Relaxed structures from a DFT study of an adlayer of cod on Si-terminated IrSi(011) (axes b < a < c)

They can include metastable forms and reference structures, such as a clean host or a free molecule. Learned potentials proposed many of the starting structures, and made any amorphous part.

A slab (C56H84Ir48Si48), relaxed in rev-vdW-DF2 with the first 48 atoms held:
236
Lattice="13.176 0 0 -5.5698 11.9409 0 0 0 27.5" pbc="T T F"
Si 6.923 2.416 6
Si -0.296 2.818 6
Si 2.237 5.401 6
Si 8.194 5.803 6
Si -2.449 8.386 6
Si 3.507 8.788 6
Si 6.04 11.371 6
Si -1.179 11.774 6
Ir 0.398 0.6 6.788
Ir 4.62 2.107 6.788
Ir 8.888 3.585 6.788
Ir -0.066 5.092 6.788
Ir 4.201 6.571 6.788
Ir 8.423 8.078 6.788
Ir -0.485 9.556 6.788
Ir 3.737 11.063 6.788
Ir 6.696 0.194 7.05
Ir 10.963 1.672 7.05
Ir 2.009 3.179 7.05
Ir 6.277 4.657 7.05
Ir -2.677 6.164 7.05
Ir 1.59 7.643 7.05
Ir 5.812 9.15 7.05
Ir -3.096 10.628 7.05
Si 2.703 0.961 7.837
Si 8.66 1.364 7.837
Si 11.193 3.947 7.837
Si 3.973 4.349 7.837
Si 6.506 6.932 7.837
Si -0.713 7.334 7.837
Si 1.82 9.917 7.837
Si 7.777 10.319 7.837
Si 12.434 0.724 8.916
Si 5.215 1.126 8.916
Si 7.747 3.709 8.916
Si 0.528 4.111 8.916
Si 3.061 6.694 8.916
Si 9.018 7.096 8.916
Si -1.625 9.68 8.916
Si 4.331 10.082 8.916
Ir 10.131 0.415 9.704
Ir 1.222 1.894 9.704
Ir 5.444 3.401 9.704
Ir 9.712 4.879 9.704
Ir 0.758 6.386 9.704
Ir 5.025 7.864 9.704
Ir -3.929 9.371 9.704
Ir 0.339 10.849 9.704
Ir -1.36 2.984 9.931
Ir 2.419 8.911 9.869
Ir 6.658 10.479 9.918
Ir 3.336 0.024 9.969
Ir 7.534 1.551 9.954
Ir 2.845 4.505 9.962
Ir 7.131 5.965 9.963
Ir -1.851 7.495 9.955
Si 2.608 11.223 10.59
Si 9.518 2.664 10.691
Si -1.186 5.258 10.699
Si 4.842 5.603 10.728
Si 7.33 8.237 10.656
Si 0.121 8.626 10.668
Si -4.518 11.604 10.679
Si 3.503 2.278 10.768
Si 3.79 7.838 11.841
Si 5.134 11.254 11.763
Si 0.03 1.899 11.879
Si 8.471 4.85 11.941
Si 1.277 5.261 11.856
Si -3.425 8.274 11.902
Si -0.912 10.928 11.875
Si 5.946 2.333 11.956
Ir 5.856 9.022 12.316
Ir 6.745 0.067 12.369
Ir 10.837 1.678 12.395
Ir -2.656 6.025 12.419
Ir 1.426 7.628 12.363
Ir 2.058 3.023 12.508
Ir 6.115 4.682 12.52
Ir 3.229 10.057 12.53
Ir -3.268 10.603 12.458
Ir -0.606 4.074 12.74
Ir 7.863 7.034 12.722
Ir -1.199 8.706 12.718
Ir 7.258 11.569 12.654
Ir 8.203 2.592 12.778
Ir 3.437 5.616 12.778
Ir 4.063 1.05 12.895
Si 9.001 0.377 13.231
Si 1.027 9.79 13.349
Si -0.539 6.578 13.5
Si 5.512 6.925 13.491
Si 1.776 0.808 13.626
Si 4.242 3.511 13.609
Si 10.288 3.836 13.632
Si 7.977 9.43 13.555
H 1.148 5.059 14.513
H 12.296 1.241 14.642
H -1.11 10.611 14.605
C 12.698 0.218 14.708
C 0.124 4.71 14.706
H 2.554 7.114 14.731
C -0.829 9.571 14.795
H 5.156 11.43 14.755
H 5.739 1.318 14.949
C 3.374 6.397 14.883
C 8.397 7.327 14.862
H 9.492 7.366 14.889
H -0.269 2.628 14.975
C 8.479 2.68 14.974
H 4.656 9.35 15.035
C 4.659 1.423 15.072
H 7.003 5.671 15.051
C 0.652 9.504 15.142
H 7.325 0.875 15.198
H 7.699 3.418 15.187
C 4.658 7.173 15.182
C 0.922 0.287 15.301
H 8.663 5.303 15.348
C -0.644 5.902 15.271
H 0.973 8.463 15.294
C 7.793 8.64 15.326
H -2.808 9.209 15.284
H -4.211 11.219 15.341
C 4.358 2.876 15.39
C 9.824 3.232 15.447
H -1.723 5.683 15.376
H 6.702 8.494 15.352
C 6.044 11.374 15.41
H 9.041 0.67 15.494
H 10.544 2.399 15.508
C 0.19 3.448 15.532
C 7.905 6.063 15.545
H 6.262 10.313 15.466
H 1.25 3.168 15.616
C 8.187 1.36 15.666
H -1.811 7.85 15.672
C 4.302 8.568 15.726
H 3.209 8.657 15.677
C -1.834 8.942 15.715
H 3.326 2.957 15.772
H 2.357 10.61 15.76
H 3.14 0.112 15.877
H 5.229 6.616 15.938
H 5.667 4.5 15.961
H 2.211 4.892 15.994
C 3.083 5.543 16.105
C 1.34 10.413 16.149
C 4.141 0.465 16.154
H 0.858 11.392 16.17
H -0.82 11.507 16.182
H 6.277 2.916 16.291
H 3.925 4.898 16.28
C 5.371 3.516 16.357
H 1.006 6.317 16.495
C -0.051 6.538 16.531
H -0.114 7.624 16.469
H -3.927 9.725 16.453
C 8.237 9.373 16.601
H 7.643 10.287 16.633
C 0.978 0.974 16.671
H 11.112 1.098 16.655
H 0.076 1.562 16.745
H 1.798 1.698 16.676
C 11.142 0.004 16.757
C 9.641 3.943 16.825
H -1.28 4.331 16.758
H 10.088 4.945 16.77
H 4.512 11.67 16.826
C -0.527 3.554 16.874
H 8.569 4.128 16.887
C 7.538 6.187 17.04
H -1.107 2.641 17.06
H 6.776 6.974 17.13
H 2.372 7.325 17.119
C 4.764 8.919 17.15
H 5.785 9.316 17.109
C 7.896 1.467 17.192
C -1.911 9.382 17.203
H -2.399 10.369 17.22
H 7.023 5.256 17.321
H 7.021 0.84 17.381
H 7.548 2.485 17.392
C 2.885 6.4 17.399
H 2.109 8.963 17.548
H 4.168 9.783 17.489
C 3.988 0.961 17.625
H 3.309 1.827 17.626
H -2.67 8.697 17.598
C 1.537 9.905 17.574
C 4.997 3.668 17.866
H -1.659 6.005 17.933
C 1.039 0.226 18.007
H 3.898 3.745 17.965
H 2.177 5.837 18.021
C -0.57 6.195 17.96
C 8.609 6.443 18.046
H -3.858 11.295 17.968
H 3.451 0.147 18.122
C 0.259 3.859 18.104
C 8.14 8.864 18.058
H 2.222 10.606 18.079
C 6.143 11.603 18.11
C 8.909 1.15 18.24
C 10.025 3.417 18.248
H 5.391 4.626 18.229
C 4.75 7.882 18.232
C 4.018 6.767 18.303
H 7.086 8.722 18.325
C -0.911 9.454 18.324
C 5.114 1.298 18.548
H 11.046 3.707 18.518
H 9.13 5.606 18.492
C 8.891 7.659 18.505
C 0.391 9.697 18.503
H 0.838 3.064 18.586
C 0.166 5.076 18.65
H -0.455 7.105 18.563
C 7.363 11.742 18.636
H 8.868 0.156 18.698
H 1.525 0.903 18.732
C 9.815 2.01 18.703
C 5.507 2.56 18.737
H 8.466 9.705 18.68
H 5.388 11.231 18.811
H 9.406 4.017 18.945
H 5.54 0.487 19.147
H 5.444 8.071 19.059
H 4.171 6.12 19.173
H -3.542 7.771 19.302
H -1.455 9.335 19.273
H 10.472 1.692 19.517
H 6.277 2.791 19.481
H 0.666 5.297 19.599
H 0.709 9.699 19.554
H 7.464 11.461 19.692

A slab (C56H84Ir48Si48), relaxed in rev-vdW-DF2 with the first 48 atoms held:
236
Lattice="13.176 0 0 -5.5698 11.9409 0 0 0 27.5" pbc="T T F"
Si 6.923 2.416 6
Si -0.296 2.818 6
Si 2.237 5.401 6
Si 8.194 5.803 6
Si -2.449 8.386 6
Si 3.507 8.788 6
Si 6.04 11.371 6
Si -1.179 11.774 6
Ir 0.398 0.6 6.788
Ir 4.62 2.107 6.788
Ir 8.888 3.585 6.788
Ir -0.066 5.092 6.788
Ir 4.201 6.571 6.788
Ir 8.423 8.078 6.788
Ir -0.485 9.556 6.788
Ir 3.737 11.063 6.788
Ir 6.696 0.194 7.05
Ir 10.963 1.672 7.05
Ir 2.009 3.179 7.05
Ir 6.277 4.657 7.05
Ir -2.677 6.164 7.05
Ir 1.59 7.643 7.05
Ir 5.812 9.15 7.05
Ir -3.096 10.628 7.05
Si 2.703 0.961 7.837
Si 8.66 1.364 7.837
Si 11.193 3.947 7.837
Si 3.973 4.349 7.837
Si 6.506 6.932 7.837
Si -0.713 7.334 7.837
Si 1.82 9.917 7.837
Si 7.777 10.319 7.837
Si 12.434 0.724 8.916
Si 5.215 1.126 8.916
Si 7.747 3.709 8.916
Si 0.528 4.111 8.916
Si 3.061 6.694 8.916
Si 9.018 7.096 8.916
Si -1.625 9.68 8.916
Si 4.331 10.082 8.916
Ir 10.131 0.415 9.704
Ir 1.222 1.894 9.704
Ir 5.444 3.401 9.704
Ir 9.712 4.879 9.704
Ir 0.758 6.386 9.704
Ir 5.025 7.864 9.704
Ir -3.929 9.371 9.704
Ir 0.339 10.849 9.704
Ir 7.537 1.518 9.911
Ir 7.136 5.971 9.935
Ir 6.644 10.485 9.947
Ir -2.272 11.9 9.877
Ir -1.349 3.015 9.968
Ir 2.842 4.528 9.956
Ir -1.845 7.492 9.961
Ir 2.448 8.959 9.964
Si 3.484 2.268 10.616
Si 9.532 2.648 10.676
Si 4.835 5.644 10.67
Si 7.308 8.248 10.682
Si 0.147 8.601 10.708
Si 2.65 11.227 10.662
Si -4.577 11.617 10.693
Si -1.186 5.262 10.767
Si 6.036 2.292 11.777
Si -0.881 10.882 11.808
Si -0.008 1.98 11.88
Si 8.523 4.847 11.894
Si 1.261 5.337 11.929
Si 3.777 7.851 11.916
Si -3.448 8.255 11.869
Si 5.07 11.25 11.918
Ir 6.769 0.069 12.333
Ir 10.829 1.646 12.418
Ir 2.061 3.054 12.423
Ir 6.148 4.644 12.38
Ir 5.853 9.018 12.39
Ir -3.273 10.637 12.385
Ir -2.632 6.017 12.49
Ir 1.394 7.688 12.506
Ir 4.118 1.123 12.561
Ir 8.168 2.578 12.684
Ir 3.485 5.597 12.719
Ir 7.883 7.015 12.725
Ir -1.292 8.697 12.726
Ir 3.164 9.993 12.746
Ir 7.299 11.694 12.772
Ir -0.567 4.098 12.907
Si 4.329 3.386 13.254
Si 1.923 0.83 13.422
Si 5.588 6.82 13.494
Si 7.957 9.51 13.54
Si 0.839 9.906 13.486
Si 8.926 0.432 13.599
Si 10.321 3.756 13.584
Si -0.529 6.613 13.554
H -2.028 10.581 14.427
H -0.068 1.813 14.549
H 7.719 4.247 14.619
C 8.09 3.235 14.744
H 9.585 7.605 14.715
C -1.419 9.713 14.729
C 0.068 0.747 14.778
H 1.182 5.016 14.773
C 8.511 7.442 14.841
H 6.227 2.228 14.885
C 3.659 5.846 14.916
C 3.582 10.151 14.925
H 6.174 0.364 14.982
C 0.137 4.797 15.009
H 4.675 10.027 14.986
H 4.489 0.196 15.133
H 2.556 4.005 15.127
H 2.849 6.554 15.115
H 6.703 8.485 15.109
H 1.982 8.707 15.15
C -0.057 10.268 15.124
C 1.505 0.509 15.225
H 9.832 2.142 15.173
C 9.513 3.194 15.249
H 9.098 5.502 15.21
H 11.221 0.76 15.275
H 7.365 5.714 15.298
C 5.042 6.384 15.27
C 7.768 8.691 15.274
H 4.276 3.845 15.448
H 5.646 5.471 15.414
C -0.507 6.119 15.357
H -3.912 11.371 15.37
C 3.217 11.553 15.385
C 7.08 2.459 15.539
H 2.127 11.591 15.495
C 3.398 4.515 15.611
C 8.314 6.158 15.602
H -3.198 8.976 15.622
C -0.14 11.736 15.55
C 12.137 0.32 15.689
H -1.563 6 15.66
H 3.478 8.158 15.736
C 2.86 9.046 15.712
H 6.417 11.177 15.661
H -0.73 3.031 15.788
H 7.518 1.513 15.862
H 2.394 2.338 15.918
H 0.27 7.999 15.946
C -2.162 9.115 15.91
H 0.341 9.673 15.948
H 0.955 3.167 16.121
C 0.034 3.748 16.105
H 3.322 0.933 16.155
H -1.795 8.14 16.238
C 2.3 1.305 16.265
H 1.349 6.679 16.279
C 0.293 6.98 16.338
H 5.091 8.339 16.28
H 11.056 3.359 16.545
C 5.319 7.282 16.476
H 9.779 1.087 16.576
C 10.029 3.699 16.59
H 6.516 4.288 16.553
H 10.112 4.786 16.568
H 6.395 7.276 16.595
H -4.629 10.224 16.607
C 9.486 0.041 16.695
C 7.842 9.393 16.655
H -2.32 11.12 16.662
H 4.836 11.394 16.742
H 5.434 2.961 16.791
C 6.502 3.207 16.752
H 6.86 9.879 16.756
C 5.558 0.187 17.049
H -0.245 1.772 17.035
H 1.798 10.354 17.035
C 12.368 0.85 17.135
C 3.091 4.592 17.123
C 8.304 6.053 17.147
C 2.32 9.394 17.119
C -2.21 10.123 17.092
H 6.534 0.657 17.196
H 4.85 1.013 17.246
H 2.516 5.513 17.278
H 1.541 8.656 17.319
H 2.398 3.78 17.35
H -1.211 4.897 17.435
H 8.268 4.986 17.361
H 7.356 6.419 17.546
H 11.397 1.125 17.563
C -0.381 4.191 17.55
H -3.142 9.941 17.63
H 3.596 7.043 17.73
C 1.992 1.331 17.797
C 4.687 6.931 17.83
C -0.131 7.05 17.829
C 9.387 6.683 17.943
H -1.219 6.894 17.897
H 1.456 2.266 18.024
H -0.81 3.297 18.027
C 9.634 3.26 18.025
C 13.084 0.017 18.136
C 7.039 2.948 18.125
C 4.201 4.533 18.116
C 8.021 8.735 18.061
C -1.14 10.173 18.126
C -0.183 11.102 18.129
C 3.357 11.901 18.139
H 7.871 0.248 18.198
H 10.256 6.089 18.235
H 0.025 8.074 18.183
H 2.959 1.419 18.319
H 10.217 2.354 18.267
H 7.131 8.129 18.29
C 1.196 0.224 18.434
C 4.957 5.59 18.425
C 9.246 7.932 18.386
C 3.135 9.457 18.373
H 5.02 7.708 18.535
C 8.281 3.012 18.613
H 4.378 3.575 18.612
C 0.539 4.789 18.568
H 9.449 0.74 18.708
H 10.107 4.012 18.686
C 0.595 6.111 18.746
H 6.938 11.193 18.663
H 7.975 9.576 18.765
H 6.273 2.7 18.868
C 3.575 10.614 18.864
H -3.173 8.369 19.041
H 3.231 8.556 18.975
H -1.206 9.471 18.962
H 0.531 11.134 18.96
H 1.103 4.122 19.227
H 5.769 5.488 19.152
H -3.879 11.56 19.2
H 1.215 6.535 19.543
H 8.367 2.797 19.686
H 4.071 10.647 19.839

A slab (C56H84Ir48Si48), relaxed in rev-vdW-DF2 with the first 48 atoms held:
236
Lattice="13.176 0 0 -5.5698 11.9409 0 0 0 27.5" pbc="T T F"
Si 6.923 2.416 6
Si -0.296 2.818 6
Si 2.237 5.401 6
Si 8.194 5.803 6
Si -2.449 8.386 6
Si 3.507 8.788 6
Si 6.04 11.371 6
Si -1.179 11.774 6
Ir 0.398 0.6 6.788
Ir 4.62 2.107 6.788
Ir 8.888 3.585 6.788
Ir -0.066 5.092 6.788
Ir 4.201 6.571 6.788
Ir 8.423 8.078 6.788
Ir -0.485 9.556 6.788
Ir 3.737 11.063 6.788
Ir 6.696 0.194 7.05
Ir 10.963 1.672 7.05
Ir 2.009 3.179 7.05
Ir 6.277 4.657 7.05
Ir -2.677 6.164 7.05
Ir 1.59 7.643 7.05
Ir 5.812 9.15 7.05
Ir -3.096 10.628 7.05
Si 2.703 0.961 7.837
Si 8.66 1.364 7.837
Si 11.193 3.947 7.837
Si 3.973 4.349 7.837
Si 6.506 6.932 7.837
Si -0.713 7.334 7.837
Si 1.82 9.917 7.837
Si 7.777 10.319 7.837
Si 12.434 0.724 8.916
Si 5.215 1.126 8.916
Si 7.747 3.709 8.916
Si 0.528 4.111 8.916
Si 3.061 6.694 8.916
Si 9.018 7.096 8.916
Si -1.625 9.68 8.916
Si 4.331 10.082 8.916
Ir 10.131 0.415 9.704
Ir 1.222 1.894 9.704
Ir 5.444 3.401 9.704
Ir 9.712 4.879 9.704
Ir 0.758 6.386 9.704
Ir 5.025 7.864 9.704
Ir -3.929 9.371 9.704
Ir 0.339 10.849 9.704
Ir -1.353 2.989 9.933
Ir 2.411 8.911 9.878
Ir 6.652 10.472 9.906
Ir 3.342 0.032 9.971
Ir 7.528 1.543 9.96
Ir 2.84 4.506 9.964
Ir 7.133 5.972 9.958
Ir -1.843 7.498 9.957
Si 2.594 11.221 10.614
Si 9.518 2.664 10.67
Si -1.181 5.26 10.699
Si 4.835 5.617 10.704
Si 7.343 8.237 10.652
Si 0.111 8.628 10.707
Si -4.521 11.605 10.661
Si 3.498 2.277 10.777
Si 3.791 7.882 11.813
Si 5.131 11.241 11.765
Si 0.04 1.877 11.88
Si 5.954 2.347 11.932
Si 8.476 4.861 11.921
Si 1.242 5.264 11.884
Si -3.396 8.267 11.905
Si -0.895 10.919 11.897
Ir 5.869 9.02 12.302
Ir 6.736 0.06 12.425
Ir 10.833 1.658 12.36
Ir -2.633 6.019 12.419
Ir 1.412 7.637 12.399
Ir -3.233 10.6 12.414
Ir 2.063 3.027 12.515
Ir 6.101 4.706 12.492
Ir 3.219 10.069 12.557
Ir 7.271 11.552 12.631
Ir 8.177 2.605 12.738
Ir -0.606 4.019 12.747
Ir 3.414 5.692 12.727
Ir 7.885 7.037 12.722
Ir -1.193 8.687 12.804
Ir 4.121 1.109 12.915
Si 9.003 0.396 13.232
Si 1.029 9.772 13.447
Si 10.282 3.812 13.54
Si 5.547 6.915 13.472
Si 7.992 9.424 13.545
Si 1.831 0.759 13.582
Si 4.189 3.62 13.562
Si -0.534 6.505 13.586
H 2.707 7.505 14.464
H 12.452 1.297 14.566
H -1.017 10.696 14.628
C 12.761 0.263 14.686
H 1.118 4.61 14.704
H 5.196 11.506 14.738
H 5.879 1.967 14.765
C 3.343 6.656 14.759
C -0.84 9.635 14.849
C 8.362 2.781 14.943
C 0.053 4.426 14.862
C 8.418 7.334 14.874
H 9.515 7.36 14.904
H 5.147 9.357 14.921
C 4.831 1.794 15.015
H 7.199 0.968 15.133
H 6.926 5.775 15.119
C 4.695 7.26 15.139
H -4.264 11.049 15.11
C 0.997 0.157 15.225
H 0.687 2.492 15.22
H 7.604 3.536 15.173
H 8.565 5.263 15.206
H -1.769 5.446 15.21
H 3.512 9.023 15.222
H 10.361 2.305 15.312
C 9.764 3.235 15.311
C -0.695 5.661 15.325
H 6.728 8.497 15.339
C 7.814 8.655 15.326
C 0.617 9.444 15.254
H -1.049 2.684 15.363
C 4.26 3.15 15.37
H 0.807 8.369 15.394
H -2.847 9.589 15.36
C 6.081 11.49 15.397
H 8.904 0.761 15.463
C 7.901 6.066 15.529
H 6.309 10.441 15.53
C 8.048 1.456 15.625
C -0.095 3.139 15.634
C 4.517 8.726 15.558
H 3.212 3.08 15.715
H 1.609 5.834 15.687
H 3.937 0.031 15.795
H -2.068 8.084 15.769
C -1.926 9.168 15.781
H 5.226 4.983 15.895
H 1.504 11.284 15.916
C 2.641 6.041 15.952
H 5.152 6.694 15.962
C 4.696 0.751 16.117
H 5.61 0.161 16.156
H 6.169 3.571 16.242
H 2.436 9.882 16.186
C 5.152 3.975 16.312
H 3.07 5.098 16.291
C 1.413 10.258 16.281
H 2.546 0.192 16.526
H 9.779 5.041 16.494
C 1.544 0.601 16.582
H 11.246 1.292 16.587
H 1.697 1.68 16.573
C 10.08 3.998 16.598
H 11.161 4.06 16.611
H 0.176 7.164 16.633
C 8.188 9.385 16.624
H -3.95 9.682 16.589
H 7.638 10.325 16.62
C 11.193 0.201 16.707
C -0.548 6.351 16.706
H 2.4 8.054 16.684
H 10.119 0 16.766
H -1.512 6.857 16.847
C 4.723 9.138 17.038
C 7.749 1.563 17.139
C 7.699 6.076 17.064
C 2.564 7.064 17.117
H 5.718 9.578 17.15
C -0.056 3.023 17.179
C -1.721 9.683 17.238
H 4.043 9.985 17.245
H -1.302 10.687 17.17
H 6.896 0.919 17.347
H 7.387 2.582 17.326
H 7.399 5.051 17.331
H 6.812 6.699 17.269
H -0.105 1.955 17.385
H 3.467 1.974 17.396
C 4.26 1.231 17.543
H -0.982 3.402 17.613
H 1.652 6.849 17.674
H -2.707 9.789 17.707
C 4.793 4.126 17.813
C 1.1 10.316 17.804
H 3.696 4.152 17.925
C 1.14 0.175 18.024
H 3.777 0.367 18.022
C 1.048 3.641 17.954
C 9.626 3.572 18.026
C 8.814 6.517 17.964
C 7.934 8.797 18.022
H 0.494 11.213 18.003
C 8.819 1.251 18.126
H 5.138 5.118 18.131
C -0.338 5.681 18.103
C 3.642 7.16 18.138
C 4.56 8.127 18.133
H 6.926 8.376 18.074
C 6.162 11.798 18.065
H 1.932 3.055 18.221
H 8.583 3.892 18.171
C -0.89 8.894 18.189
H -1.224 5.07 18.337
H 9.544 5.799 18.311
H 2.055 10.485 18.324
H -3.875 11.19 18.265
C 0.896 4.883 18.414
C 8.905 7.759 18.436
H 8.861 0.238 18.536
C 9.711 2.165 18.51
C 0.392 9.166 18.451
C 5.19 1.788 18.578
C 7.386 11.885 18.593
H 1.625 0.919 18.685
C 5.377 3.1 18.741
H 10.222 4.182 18.723
H -1.391 8.086 18.722
H 7.943 9.63 18.736
H -0.378 6.516 18.815
H 5.383 11.515 18.781
H 3.607 6.462 18.98
H 5.24 8.213 18.988
H 1.651 5.321 19.071
H -3.474 8.02 19.138
H 10.5 1.907 19.219
H 0.941 8.569 19.186
H 5.666 1.087 19.272
H 6.01 3.455 19.561
H 7.447 11.663 19.667

A slab (C64H96Ir48Si48), relaxed in rev-vdW-DF2 with the first 48 atoms held:
256
Lattice="13.176 0 0 -5.5698 11.9409 0 0 0 27.5" pbc="T T F"
Si 6.923 2.416 6
Si -0.296 2.818 6
Si 2.237 5.401 6
Si 8.194 5.803 6
Si -2.449 8.386 6
Si 3.507 8.788 6
Si 6.04 11.371 6
Si -1.179 11.774 6
Ir 0.398 0.6 6.788
Ir 4.62 2.107 6.788
Ir 8.888 3.585 6.788
Ir -0.066 5.092 6.788
Ir 4.201 6.571 6.788
Ir 8.423 8.078 6.788
Ir -0.485 9.556 6.788
Ir 3.737 11.063 6.788
Ir 6.696 0.194 7.05
Ir 10.963 1.672 7.05
Ir 2.009 3.179 7.05
Ir 6.277 4.657 7.05
Ir -2.677 6.164 7.05
Ir 1.59 7.643 7.05
Ir 5.812 9.15 7.05
Ir -3.096 10.628 7.05
Si 2.703 0.961 7.837
Si 8.66 1.364 7.837
Si 11.193 3.947 7.837
Si 3.973 4.349 7.837
Si 6.506 6.932 7.837
Si -0.713 7.334 7.837
Si 1.82 9.917 7.837
Si 7.777 10.319 7.837
Si 12.434 0.724 8.916
Si 5.215 1.126 8.916
Si 7.747 3.709 8.916
Si 0.528 4.111 8.916
Si 3.061 6.694 8.916
Si 9.018 7.096 8.916
Si -1.625 9.68 8.916
Si 4.331 10.082 8.916
Ir 10.131 0.415 9.704
Ir 1.222 1.894 9.704
Ir 5.444 3.401 9.704
Ir 9.712 4.879 9.704
Ir 0.758 6.386 9.704
Ir 5.025 7.864 9.704
Ir -3.929 9.371 9.704
Ir 0.339 10.849 9.704
Ir 7.503 1.483 9.873
Ir 7.13 5.989 9.905
Ir -1.843 7.496 9.946
Ir 3.327 0.011 9.964
Ir -1.342 3.001 9.958
Ir 2.829 4.509 9.959
Ir 2.436 8.942 9.95
Ir 6.656 10.49 9.964
Si 9.519 2.618 10.627
Si 4.802 5.659 10.632
Si 3.467 2.287 10.726
Si -1.157 5.26 10.715
Si 7.311 8.263 10.681
Si 0.136 8.608 10.717
Si 2.636 11.216 10.656
Si -4.542 11.606 10.742
Si 6.012 2.31 11.788
Si 8.485 4.935 11.781
Si 0.057 1.934 11.934
Si 3.792 7.839 11.892
Si -3.435 8.288 11.894
Si -0.889 10.832 11.867
Si 5.133 11.251 11.869
Si 1.237 5.248 11.974
Ir 6.16 4.681 12.268
Ir 6.771 0.038 12.364
Ir 10.831 1.632 12.43
Ir -2.628 6.044 12.393
Ir 5.845 8.986 12.413
Ir 1.419 7.617 12.453
Ir -3.252 10.618 12.483
Ir 8.228 2.689 12.583
Ir 2.125 3.032 12.561
Ir 4.19 1.069 12.733
Ir 3.478 5.615 12.71
Ir 7.843 7.005 12.689
Ir 3.23 10.022 12.677
Ir -1.227 8.627 12.785
Ir 7.308 11.639 12.814
Ir -0.672 4.024 12.851
Si 10.183 3.837 13.274
Si 8.891 0.545 13.445
Si 4.405 3.514 13.433
Si 1.95 0.823 13.576
Si -0.477 6.455 13.621
Si 5.577 6.736 13.587
Si 7.945 9.46 13.619
Si 0.988 9.776 13.558
H 6.189 1.244 14.416
H -1.26 10.605 14.528
H 9.555 7.549 14.62
H 4.943 10.712 14.591
C 5.166 1.523 14.688
H -0.373 1.572 14.705
C 8.488 7.304 14.714
C 3.879 10.526 14.724
H 6.907 4.268 14.797
C -1.097 9.557 14.805
C -0.056 0.532 14.863
H 8.778 5.198 14.892
C 3.464 6.061 14.903
H 7.306 2.601 14.968
H 2.933 7.015 14.961
C 5.193 2.982 15.062
H 1.574 5.188 15.134
H 4.557 8.594 15.148
H 2.821 8.701 15.057
H 2.81 3.989 15.231
C -0.745 4.285 15.155
H -3.14 9.483 15.193
H 2.076 11.581 15.235
C 3.159 11.784 15.2
H 6.674 8.351 15.282
C 7.764 8.5 15.32
H 11.154 0.095 15.408
C 1.387 0.603 15.366
C 6.637 3.382 15.384
H 0.254 3.916 15.403
H 5.324 5.188 15.375
C -0.886 5.782 15.401
H -1.966 6.005 15.355
C 4.91 6.202 15.366
H 0.615 8.354 15.405
C 3.709 9.22 15.446
C 0.325 9.416 15.351
H 11.436 2.401 15.502
H 10.346 3.759 15.471
C 8.394 6.03 15.504
C 2.574 5.009 15.55
H -0.275 11.661 15.643
H 3.677 0.368 15.71
H 7.356 5.792 15.714
H -3.846 11.546 15.688
C 4.737 0.629 15.801
C 11.35 3.437 15.849
C -2.229 9.23 15.751
H 6.66 10.72 15.839
C 6.572 11.814 15.8
H 4.53 3.204 15.906
H -2.262 8.155 15.954
H 2.626 2.2 16.131
H 10.071 1.167 16.273
H 0.925 2.484 16.286
C 9.094 0.705 16.411
H 8.389 1.547 16.368
C 1.686 1.7 16.41
H 0.778 6.507 16.555
H 5.287 7.936 16.636
C -0.307 6.432 16.66
C 5.335 6.85 16.701
H 9.926 6.937 16.75
H -0.664 7.467 16.652
C 8.213 8.903 16.73
C 0.548 10.068 16.743
H 1.372 10.779 16.685
C 7.06 3.629 16.827
H 8.133 3.881 16.778
H 9.88 5.225 16.761
C 9.233 6.091 16.804
H 6.4 6.635 16.805
H -3.926 8.63 16.819
H 8.177 9.998 16.78
C 3.448 9.277 16.952
H 2.581 9.91 17.035
H -0.275 10.714 16.977
H -1.807 10.98 16.977
H -0.55 1.512 17.08
C 2.455 5.006 17.089
C -2.297 10.024 17.104
C 12.252 0.498 17.203
C 4.891 1.157 17.245
H 6.58 4.544 17.209
H 3.114 8.272 17.236
H 4.259 2.048 17.294
H 1.513 4.481 17.295
H -3.328 10.328 17.271
C 11.175 3.425 17.412
H 2.313 6.04 17.444
H 11.246 0.598 17.612
H 10.559 2.545 17.64
H 10.568 4.279 17.728
H 1.119 8.225 17.837
C 8.965 0.17 17.862
H 4.404 0.408 17.886
C 1.812 1.374 17.934
C 6.947 2.571 17.873
C 3.519 4.364 17.916
C 6.142 1.511 17.991
C 0.668 9.215 18.021
C 4.376 9.797 17.991
H 2.361 11.761 17.998
C -0.645 5.944 18.093
C 8.561 6.1 18.142
C 4.737 6.483 18.085
C 7.604 8.461 18.074
H 6.527 8.644 18.095
H 2.863 1.263 18.191
H 3.373 3.329 18.218
H -1.736 6.027 18.242
H 3.76 6.971 18.219
C 7.499 11.74 18.221
C -0.806 3.458 18.304
C 4.565 5.038 18.401
C -1.855 9.352 18.377
C 4.321 11.064 18.412
H 9.038 1.053 18.516
H 1.5 2.287 18.473
C 1.116 0.207 18.556
C -0.19 4.606 18.593
H 4.986 9.094 18.555
H 7.69 2.691 18.672
H 8.667 5.193 18.747
C 7.888 7.122 18.674
H 1.386 9.712 18.703
H 7.043 10.89 18.729
H -0.492 2.542 18.805
H -0.214 6.701 18.762
H 5.402 6.937 18.832
C -0.613 9.043 18.775
H 8.006 9.188 18.806
H 6.312 0.888 18.876
H 5.286 4.538 19.054
H -2.664 9.106 19.076
H 0.64 4.592 19.307
H 4.933 11.354 19.272
H -3.907 11.626 19.351
H 7.489 6.994 19.688
H -0.506 8.592 19.768
H 10.897 1.605 20.085
H 9.178 3.39 20.325
C 10.109 3.382 20.911
H 9.881 5.412 20.853
H 0.499 1.529 21.08
C 10.586 1.964 21.087
C 10.533 4.615 21.237
H -0.862 5.745 21.202
H 9.696 1.355 21.335
C -0.137 2.164 21.705
H 1.259 3.736 21.691
C 0.281 3.389 22.041
C -1.473 5.221 21.964
H 11.755 0.515 22.144
C 11.697 1.615 22.087
H -1.879 6.031 22.598
C -0.546 4.357 22.832
H 11.399 1.966 23.088
H 0.118 5.038 23.388
H -1.155 3.829 23.584
